Relaxed surfaces of Zr9O2N4 (P-3c1)

Miller indices refer to the conventional cell with roughly a = 5.7 Å, c = 15.7 Å. A slab's termination, or an adsorbate's site, needn't be the most stable one. Unless it was free, the lattice is the bulk crystal's, which may come from another functional.

A (11-23) slab (32 N, 16 O and 72 Zr atoms), relaxed in RPBE:
120
Lattice="9.857 0 0 4.9285 17.9673 0 0 0 24.9612" pbc="T T F"
O 9.847 4.623 7.748
N 6.527 16.593 7.863
N 8.159 10.534 8.053
Zr 9.794 2.703 8.529
N 11.502 12.89 8.528
O 4.917 0.934 8.552
N 8.195 1.055 8.626
N 3.296 6.882 8.552
N 6.558 6.99 8.625
Zr 4.874 8.439 8.649
Zr 8.177 8.561 8.553
O 4.921 13.062 8.563
Zr 6.549 14.688 8.575
Zr 6.581 2.455 8.691
Zr 3.261 2.569 8.715
Zr 11.629 8.533 8.695
Zr 9.935 14.539 8.686
Zr 13.048 14.451 8.691
Zr 8.22 5.392 8.921
Zr 6.523 11.442 8.909
Zr 9.913 11.383 8.942
Zr 4.913 17.449 8.897
Zr 1.654 5.344 8.952
Zr 4.917 5.405 8.957
Zr 3.228 11.334 8.958
Zr 8.192 17.323 8.965
Zr 11.502 17.333 8.986
N 1.627 3.225 9.926
N 8.216 15.222 9.906
O 4.917 3.334 9.99
O 9.864 9.235 9.95
N 3.297 9.334 10.029
N 11.489 15.331 10.029
Zr 1.635 1.218 10.994
Zr 4.925 1.184 11.043
Zr 8.202 1.226 11.025
Zr 3.286 7.175 11.027
Zr 6.632 7.205 11.021
Zr 9.823 7.161 11.028
Zr 8.152 13.214 11.006
Zr 11.539 13.195 11.033
N 6.589 11.506 11.126
Zr 4.953 13.196 11.059
N 8.204 5.529 11.171
N 1.627 5.664 11.246
O 9.82 11.625 11.207
O 4.922 17.52 11.166
N 8.177 17.65 11.257
Zr 3.227 4.012 11.441
Zr 9.895 4.012 11.391
Zr 4.934 9.985 11.418
Zr 6.617 15.956 11.441
Zr 9.804 15.987 11.416
Zr 6.591 3.969 11.494
Zr 8.225 9.954 11.475
Zr 11.491 9.974 11.452
Zr 13.123 15.939 11.497
N 6.569 1.847 12.447
O 9.844 1.98 12.503
O 4.941 7.876 12.458
N 8.216 8.009 12.515
N 13.147 13.848 12.457
N 6.567 13.975 12.505
Zr 1.701 5.844 13.52
Zr 8.194 5.887 13.467
Zr 9.91 11.836 13.546
Zr 6.59 11.885 13.464
Zr 13.097 11.867 13.52
Zr 4.923 17.838 13.543
Zr 8.223 17.85 13.509
Zr 11.489 17.869 13.486
Zr 4.89 5.844 13.571
N 3.302 4.192 13.715
N 11.537 10.173 13.704
N 6.581 4.327 13.79
O 4.935 10.304 13.795
O 9.894 16.198 13.755
N 13.125 16.317 13.835
Zr 1.642 2.681 13.935
Zr 4.962 2.695 13.934
Zr 8.153 2.651 13.94
Zr 6.583 8.63 13.936
Zr 9.861 8.672 13.918
Zr 4.904 14.627 13.902
Zr 8.175 14.628 13.928
Zr 3.293 8.638 13.967
Zr 11.562 14.609 13.955
N 1.632 0.522 14.933
N 8.225 12.492 14.932
O 4.922 0.621 15.011
O 9.869 6.522 14.971
N 3.301 6.631 15.035
N 11.498 12.602 15.056
Zr 3.275 4.512 16.01
Zr 6.565 4.464 16.04
Zr 9.868 4.451 16.005
Zr 8.212 10.49 15.975
Zr 11.522 10.501 15.996
Zr 9.801 16.44 16.019
Zr 6.629 16.489 16.003
Zr 4.944 10.374 16.064
Zr 13.191 16.381 16.052
Zr 11.525 7.287 16.246
Zr 3.156 1.322 16.266
Zr 9.911 1.417 16.312
N 8.228 2.866 16.336
Zr 8.204 7.401 16.271
N 6.591 8.801 16.335
Zr 9.779 13.284 16.275
Zr 6.666 13.372 16.27
Zr 6.608 1.295 16.408
N 1.633 2.974 16.41
Zr 4.992 7.153 16.432
O 9.868 8.922 16.41
Zr 13.164 13.135 16.386
O 4.936 14.762 16.398
N 8.212 14.933 16.433
N 11.555 17.289 16.908
N 3.33 11.23 17.098
O 4.939 5.233 17.213

A (11-23) slab with H added as an adsorbate (1 H, 32 N, 16 O and 72 Zr atoms), relaxed in RPBE with the first 63 atoms held:
121
Lattice="9.857 0 0 4.9285 17.9673 0 0 0 24.9612" pbc="T T F"
O 9.847 4.623 6.498
N 6.527 16.593 6.613
N 8.159 10.534 6.803
O 4.917 0.934 7.302
Zr 9.794 2.703 7.279
N 3.296 6.882 7.302
Zr 8.177 8.561 7.303
N 11.502 12.89 7.278
O 4.921 13.062 7.313
Zr 6.549 14.688 7.325
N 8.195 1.055 7.376
Zr 6.581 2.455 7.441
N 6.558 6.99 7.375
Zr 4.874 8.439 7.399
Zr 11.629 8.533 7.445
Zr 9.935 14.539 7.436
Zr 13.048 14.451 7.441
Zr 3.261 2.569 7.465
Zr 4.913 17.449 7.647
Zr 1.654 5.344 7.702
Zr 4.917 5.405 7.707
Zr 8.22 5.392 7.671
Zr 3.228 11.334 7.708
Zr 6.523 11.442 7.659
Zr 9.913 11.383 7.692
Zr 8.192 17.323 7.715
Zr 11.502 17.333 7.736
N 1.627 3.225 8.676
O 4.917 3.334 8.74
O 9.864 9.235 8.7
N 8.216 15.222 8.656
N 3.297 9.334 8.779
N 11.489 15.331 8.779
Zr 1.635 1.218 9.744
Zr 4.925 1.184 9.793
Zr 8.202 1.226 9.775
Zr 3.286 7.175 9.777
Zr 6.632 7.205 9.771
Zr 9.823 7.161 9.778
Zr 4.953 13.196 9.809
Zr 8.152 13.214 9.756
Zr 11.539 13.195 9.783
N 8.204 5.529 9.921
N 6.589 11.506 9.876
O 4.922 17.52 9.916
N 1.627 5.664 9.996
O 9.82 11.625 9.957
N 8.177 17.65 10.007
Zr 9.895 4.012 10.141
Zr 3.227 4.012 10.191
Zr 6.591 3.969 10.244
Zr 4.934 9.985 10.168
Zr 8.225 9.954 10.225
Zr 11.491 9.974 10.202
Zr 13.123 15.939 10.247
Zr 6.617 15.956 10.191
Zr 9.804 15.987 10.166
N 6.569 1.847 11.197
O 4.941 7.876 11.208
N 13.147 13.848 11.207
O 9.844 1.98 11.253
N 8.216 8.009 11.265
N 6.567 13.975 11.255
Zr 8.193 5.886 12.218
Zr 6.595 11.883 12.214
Zr 11.491 17.869 12.234
Zr 1.699 5.841 12.269
Zr 4.889 5.843 12.32
Zr 9.911 11.833 12.294
Zr 13.1 11.867 12.27
Zr 4.918 17.834 12.293
Zr 8.211 17.837 12.269
N 3.298 4.189 12.465
N 6.58 4.326 12.54
N 11.54 10.174 12.454
O 4.936 10.305 12.547
O 9.895 16.195 12.503
N 13.116 16.312 12.602
Zr 1.64 2.675 12.69
Zr 4.958 2.693 12.678
Zr 8.151 2.651 12.688
Zr 3.293 8.635 12.717
Zr 6.584 8.629 12.685
Zr 9.861 8.671 12.668
Zr 4.909 14.629 12.655
Zr 8.18 14.625 12.672
Zr 11.56 14.603 12.696
N 1.63 0.508 13.689
O 9.868 6.517 13.721
N 8.23 12.489 13.677
O 4.922 0.614 13.768
N 3.3 6.629 13.785
N 11.497 12.602 13.803
Zr 8.214 10.49 14.725
Zr 11.524 10.503 14.745
Zr 9.865 4.447 14.757
Zr 3.273 4.512 14.758
Zr 6.561 4.463 14.787
Zr 4.947 10.378 14.813
Zr 9.806 16.443 14.769
Zr 13.227 16.413 14.815
Zr 6.628 16.492 14.796
Zr 3.163 1.33 15.014
Zr 11.524 7.284 14.996
Zr 8.204 7.401 15.021
Zr 9.779 13.285 15.021
Zr 6.668 13.363 15.012
Zr 9.906 1.393 15.076
N 8.232 2.862 15.084
N 6.59 8.799 15.085
Zr 13.152 13.15 15.139
O 4.935 14.741 15.148
Zr 6.6 1.305 15.158
N 1.63 2.958 15.153
Zr 4.987 7.153 15.18
O 9.869 8.921 15.159
N 8.214 14.939 15.176
N 11.565 17.295 15.652
N 3.335 11.243 15.842
H 5.025 17.413 15.884
O 4.943 5.232 15.962

A (11-23) slab with H added as an adsorbate (1 H, 32 N, 16 O and 72 Zr atoms), relaxed in RPBE with the first 63 atoms held:
121
Lattice="9.857 0 0 4.9285 17.9673 0 0 0 24.9612" pbc="T T F"
O 9.847 4.623 6.498
N 6.527 16.593 6.613
N 8.159 10.534 6.803
O 4.917 0.934 7.302
Zr 9.794 2.703 7.279
N 3.296 6.882 7.302
Zr 8.177 8.561 7.303
N 11.502 12.89 7.278
O 4.921 13.062 7.313
Zr 6.549 14.688 7.325
N 8.195 1.055 7.376
Zr 6.581 2.455 7.441
N 6.558 6.99 7.375
Zr 4.874 8.439 7.399
Zr 11.629 8.533 7.445
Zr 9.935 14.539 7.436
Zr 13.048 14.451 7.441
Zr 3.261 2.569 7.465
Zr 4.913 17.449 7.647
Zr 1.654 5.344 7.702
Zr 4.917 5.405 7.707
Zr 8.22 5.392 7.671
Zr 3.228 11.334 7.708
Zr 6.523 11.442 7.659
Zr 9.913 11.383 7.692
Zr 8.192 17.323 7.715
Zr 11.502 17.333 7.736
N 1.627 3.225 8.676
O 4.917 3.334 8.74
O 9.864 9.235 8.7
N 8.216 15.222 8.656
N 3.297 9.334 8.779
N 11.489 15.331 8.779
Zr 1.635 1.218 9.744
Zr 4.925 1.184 9.793
Zr 8.202 1.226 9.775
Zr 3.286 7.175 9.777
Zr 6.632 7.205 9.771
Zr 9.823 7.161 9.778
Zr 4.953 13.196 9.809
Zr 8.152 13.214 9.756
Zr 11.539 13.195 9.783
N 8.204 5.529 9.921
N 6.589 11.506 9.876
O 4.922 17.52 9.916
N 1.627 5.664 9.996
O 9.82 11.625 9.957
N 8.177 17.65 10.007
Zr 9.895 4.012 10.141
Zr 3.227 4.012 10.191
Zr 6.591 3.969 10.244
Zr 4.934 9.985 10.168
Zr 8.225 9.954 10.225
Zr 11.491 9.974 10.202
Zr 13.123 15.939 10.247
Zr 6.617 15.956 10.191
Zr 9.804 15.987 10.166
N 6.569 1.847 11.197
O 4.941 7.876 11.208
N 13.147 13.848 11.207
O 9.844 1.98 11.253
N 8.216 8.009 11.265
N 6.567 13.975 11.255
Zr 8.196 5.888 12.221
Zr 6.589 11.884 12.216
Zr 11.49 17.871 12.237
Zr 1.701 5.838 12.265
Zr 4.892 5.845 12.319
Zr 9.91 11.835 12.296
Zr 13.095 11.864 12.271
Zr 4.924 17.839 12.294
Zr 8.223 17.849 12.259
N 3.298 4.195 12.466
N 6.584 4.328 12.54
N 11.537 10.172 12.454
O 4.937 10.301 12.542
O 9.894 16.199 12.504
N 13.126 16.318 12.585
Zr 1.639 2.674 12.682
Zr 4.961 2.694 12.681
Zr 8.154 2.653 12.694
Zr 3.298 8.635 12.714
Zr 6.58 8.628 12.688
Zr 9.858 8.673 12.671
Zr 4.903 14.627 12.652
Zr 8.175 14.629 12.677
Zr 11.561 14.61 12.704
N 1.629 0.523 13.682
O 9.87 6.532 13.653
N 8.226 12.491 13.683
O 4.918 0.621 13.762
N 3.282 6.64 13.799
N 11.499 12.602 13.799
Zr 8.216 10.482 14.716
Zr 11.52 10.487 14.746
Zr 3.275 4.512 14.752
Zr 6.56 4.459 14.789
Zr 9.877 4.489 14.801
Zr 4.948 10.366 14.815
Zr 9.798 16.439 14.768
Zr 13.187 16.382 14.801
Zr 6.628 16.493 14.752
Zr 3.152 1.325 15.013
Zr 11.48 7.248 15.019
Zr 9.78 13.283 15.024
Zr 6.667 13.375 15.018
Zr 9.904 1.438 15.059
N 8.222 2.879 15.093
Zr 8.24 7.397 15.067
N 6.606 8.783 15.073
Zr 13.158 13.132 15.129
O 4.933 14.758 15.148
Zr 6.61 1.295 15.157
N 1.623 2.982 15.16
Zr 4.993 7.153 15.158
O 9.872 8.949 15.165
N 8.211 14.931 15.182
N 11.55 17.288 15.658
N 3.342 11.227 15.841
O 4.946 5.236 15.96
H 9.802 6.251 16.11
